Relaxed surfaces of La2B9Al2 (I4/mmm)

Miller indices refer to the conventional cell with roughly a = 4.2 Å, c = 36.1 Å. A slab's termination, or an adsorbate's site, needn't be the most stable one. Unless it was free, the lattice is the bulk crystal's, which may come from another functional.

A (001) slab with Al8La2 beyond the crystal's formula (Al16B36La10), relaxed in PBEsol:
62
Lattice="4.1563 0 0 0 8.3125 0 0 0 39.7799" pbc="T T F"
La 0 0 8.367
Al 2.078 2.274 8.991
Al 2.078 6.038 8.991
Al 2.078 0 10.769
Al 0 2.114 10.776
Al 0 6.199 10.776
Al 2.078 4.156 10.878
Al 0 0 12.36
Al 0 4.156 12.415
La 2.078 2.08 13.879
La 2.078 6.233 13.879
B 0 0 14.489
B 0 4.156 14.508
B 1.247 0 15.753
B 2.909 0 15.753
B 0 1.248 15.753
B 0 2.908 15.762
B 1.249 4.156 15.762
B 2.908 4.156 15.762
B 0 5.404 15.762
B 0 7.064 15.753
B 0 0 16.998
B 0 4.156 17.005
La 2.078 2.074 17.795
La 2.078 6.239 17.795
B 0 0 18.65
B 0 4.156 18.653
B 1.247 0 19.89
B 2.909 0 19.89
B 0 1.246 19.89
B 0 2.91 19.89
B 1.247 4.156 19.89
B 2.91 4.156 19.89
B 0 5.403 19.89
B 0 7.066 19.89
B 0 0 21.13
B 0 4.156 21.127
La 2.078 2.074 21.985
La 2.078 6.239 21.985
B 0 0 22.782
B 0 4.156 22.775
B 1.247 0 24.027
B 2.909 0 24.027
B 0 1.248 24.027
B 0 2.908 24.018
B 1.249 4.156 24.017
B 2.908 4.156 24.017
B 0 5.404 24.018
B 0 7.064 24.027
B 0 0 25.291
B 0 4.156 25.272
La 2.078 2.08 25.901
La 2.078 6.233 25.901
Al 0 0 27.42
Al 0 4.156 27.365
Al 2.078 4.156 28.902
Al 2.078 0 29.011
Al 0 2.114 29.004
Al 0 6.199 29.004
Al 2.078 2.274 30.789
Al 2.078 6.038 30.789
La 0 0 31.413

A (001) slab with Al4La2 beyond the crystal's formula (Al8B18La6), relaxed in PBEsol:
32
Lattice="4.1563 0 0 0 4.1563 0 0 0 39.7799" pbc="T T F"
La 0 0 8.345
Al 2.078 2.078 9.089
Al 2.078 0 10.836
Al 0 2.078 10.836
Al 0 0 12.392
La 2.078 2.078 13.864
B 0 0 14.501
B 1.248 0 15.758
B 2.908 0 15.758
B 0 1.248 15.758
B 0 2.908 15.758
B 0 0 17.001
La 2.078 2.078 17.802
B 0 0 18.652
B 1.247 0 19.89
B 2.909 0 19.89
B 0 1.247 19.89
B 0 2.909 19.89
B 0 0 21.128
La 2.078 2.078 21.978
B 0 0 22.779
B 1.248 0 24.022
B 2.908 0 24.022
B 0 1.248 24.022
B 0 2.908 24.022
B 0 0 25.279
La 2.078 2.078 25.915
Al 0 0 27.388
Al 2.078 0 28.944
Al 0 2.078 28.944
Al 2.078 2.078 30.691
La 0 0 31.435

A (001) slab with B25La6 beyond the crystal's formula (Al10B70La16), relaxed in PBEsol:
96
Lattice="4.1563 0 0 0 8.3125 0 0 0 48.6717" pbc="T T F"
Al 0 -0.001 9.244
La 2.078 2.253 9.41
La 2.078 6.058 9.41
B 0 4.156 9.893
B 1.257 -0.001 11.137
B 2.899 -0.001 11.137
B 0 1.253 11.119
B 0 7.058 11.119
B 0 2.909 11.201
B 1.244 4.156 11.209
B 2.913 4.156 11.209
B 0 5.402 11.201
B 0 -0.001 12.352
B 0 4.156 12.442
La 2.078 2.051 13.166
La 2.078 6.26 13.166
B 0 -0.001 14.021
B 0 4.156 14.076
B 1.246 -0.001 15.273
B 2.91 -0.001 15.273
B 0 1.244 15.276
B 0 2.909 15.302
B 1.246 4.156 15.305
B 2.91 4.156 15.305
B 0 5.402 15.302
B 0 7.067 15.276
B 0 -0.001 16.513
B 0 4.156 16.541
La 2.078 2.076 17.392
La 2.078 6.236 17.391
B 0 0 18.167
B 0 4.156 18.186
B 1.249 0 19.414
B 2.908 0 19.414
B 0 1.248 19.416
B 0 2.907 19.424
B 1.249 4.156 19.427
B 2.907 4.156 19.427
B 0 5.405 19.424
B 0 7.064 19.416
B 0 -0.001 20.674
B 0 4.156 20.684
La 2.078 2.076 21.284
La 2.078 6.237 21.284
Al 0 -0.001 22.767
Al 0 4.158 22.774
Al 0 2.077 24.334
Al 2.078 4.158 24.338
Al 0 6.237 24.339
Al 2.078 8.31 24.333
Al 2.078 2.076 25.898
Al 2.078 6.235 25.905
La 0 4.159 27.387
La 0 8.31 27.388
B 2.078 2.078 27.988
B 2.078 6.235 27.998
B 2.078 0.83 29.248
B 0.829 2.078 29.245
B 3.327 2.078 29.245
B 2.078 3.327 29.247
B 2.078 4.986 29.256
B 0.83 6.235 29.257
B 3.327 6.235 29.257
B 2.078 7.483 29.256
B 2.078 2.079 30.486
B 2.078 6.235 30.505
La 0 4.158 31.28
La 0 8.311 31.28
B 2.078 2.079 32.131
B 2.078 6.235 32.158
B 2.078 0.832 33.369
B 0.832 2.079 33.367
B 3.325 2.079 33.367
B 2.078 3.325 33.369
B 2.078 4.99 33.395
B 0.832 6.235 33.399
B 3.324 6.235 33.399
B 2.078 7.48 33.395
B 2.078 2.079 34.595
B 2.078 6.235 34.651
La 0 4.184 35.506
La 0 8.287 35.506
B 2.078 2.079 36.229
B 2.078 6.235 36.32
B 2.078 0.832 37.471
B 0.835 2.079 37.463
B 3.322 2.079 37.463
B 2.078 3.326 37.471
B 0.821 6.235 37.534
B 3.335 6.235 37.534
B 2.078 4.981 37.553
B 2.078 7.489 37.553
B 2.078 2.079 38.779
La 0 0.176 39.262
La 0 3.982 39.262
Al 2.078 6.235 39.428

A (001) slab with B18La4 beyond the crystal's formula (Al4B36La8), relaxed in PBEsol:
48
Lattice="4.1563 0 0 0 4.1563 0 0 0 45.7304" pbc="T T F"
La 0 0 7.947
B 2.078 2.078 8.362
B 2.078 0.833 9.674
B 0.833 2.078 9.674
B 3.323 2.078 9.674
B 2.078 3.323 9.674
B 2.078 2.078 10.929
La 0 0 11.703
B 2.078 2.078 12.579
B 2.078 0.832 13.82
B 0.832 2.078 13.82
B 3.324 2.078 13.82
B 2.078 3.324 13.82
B 2.078 2.078 15.058
La 0 0 15.924
B 2.078 2.078 16.707
B 2.078 0.829 17.951
B 0.829 2.078 17.951
B 3.327 2.078 17.951
B 2.078 3.327 17.951
B 2.078 2.078 19.21
La 0 0 19.817
Al 2.078 2.078 21.301
Al 2.078 0 22.865
Al 0 2.078 22.865
Al 0 0 24.429
La 2.078 2.078 25.914
B 0 0 26.521
B 1.249 0 27.779
B 2.908 0 27.779
B 0 1.249 27.779
B 0 2.908 27.779
B 0 0 29.023
La 2.078 2.078 29.807
B 0 0 30.673
B 1.246 0 31.911
B 2.91 0 31.911
B 0 1.246 31.911
B 0 2.91 31.911
B 0 0 33.152
La 2.078 2.078 34.028
B 0 0 34.801
B 1.245 0 36.056
B 2.911 0 36.056
B 0 1.245 36.056
B 0 2.911 36.056
B 0 0 37.368
La 2.078 2.078 37.783

A (001) slab with Al6 beyond the crystal's formula (Al14B36La8), relaxed in PBEsol:
58
Lattice="5.8778 0 0 0 5.8778 0 0 0 36.8386" pbc="T T F"
Al 0 0 7.91
Al 1.563 1.563 9.309
Al 4.315 1.563 9.309
Al 1.563 4.315 9.309
Al 4.315 4.315 9.309
Al 2.939 0 10.91
Al 0 2.939 10.91
La 0 0 12.36
La 2.939 2.939 12.445
B 2.939 0 13.021
B 0 2.939 13.021
B 2.058 0.883 14.285
B 3.82 0.883 14.285
B 0.883 2.058 14.285
B 4.995 2.058 14.285
B 0.883 3.82 14.285
B 4.995 3.82 14.285
B 2.058 4.995 14.285
B 3.82 4.995 14.285
B 2.939 0 15.528
B 0 2.939 15.528
La 0 0 16.342
La 2.939 2.939 16.32
B 2.939 0 17.18
B 0 2.939 17.18
B 2.056 0.88 18.419
B 3.821 0.88 18.419
B 0.88 2.056 18.419
B 4.998 2.056 18.419
B 0.88 3.821 18.419
B 4.998 3.821 18.419
B 2.056 4.998 18.419
B 3.821 4.998 18.419
B 2.939 0 19.658
B 0 2.939 19.658
La 0 0 20.497
La 2.939 2.939 20.519
B 2.939 0 21.31
B 0 2.939 21.31
B 2.058 0.883 22.554
B 3.82 0.883 22.554
B 0.883 2.058 22.554
B 4.995 2.058 22.554
B 0.883 3.82 22.554
B 4.995 3.82 22.554
B 2.058 4.995 22.554
B 3.82 4.995 22.554
B 2.939 0 23.818
B 0 2.939 23.818
La 2.939 2.939 24.394
La 0 0 24.479
Al 2.939 0 25.928
Al 0 2.939 25.928
Al 1.563 1.563 27.529
Al 4.315 1.563 27.529
Al 1.563 4.315 27.529
Al 4.315 4.315 27.529
Al 0 0 28.928
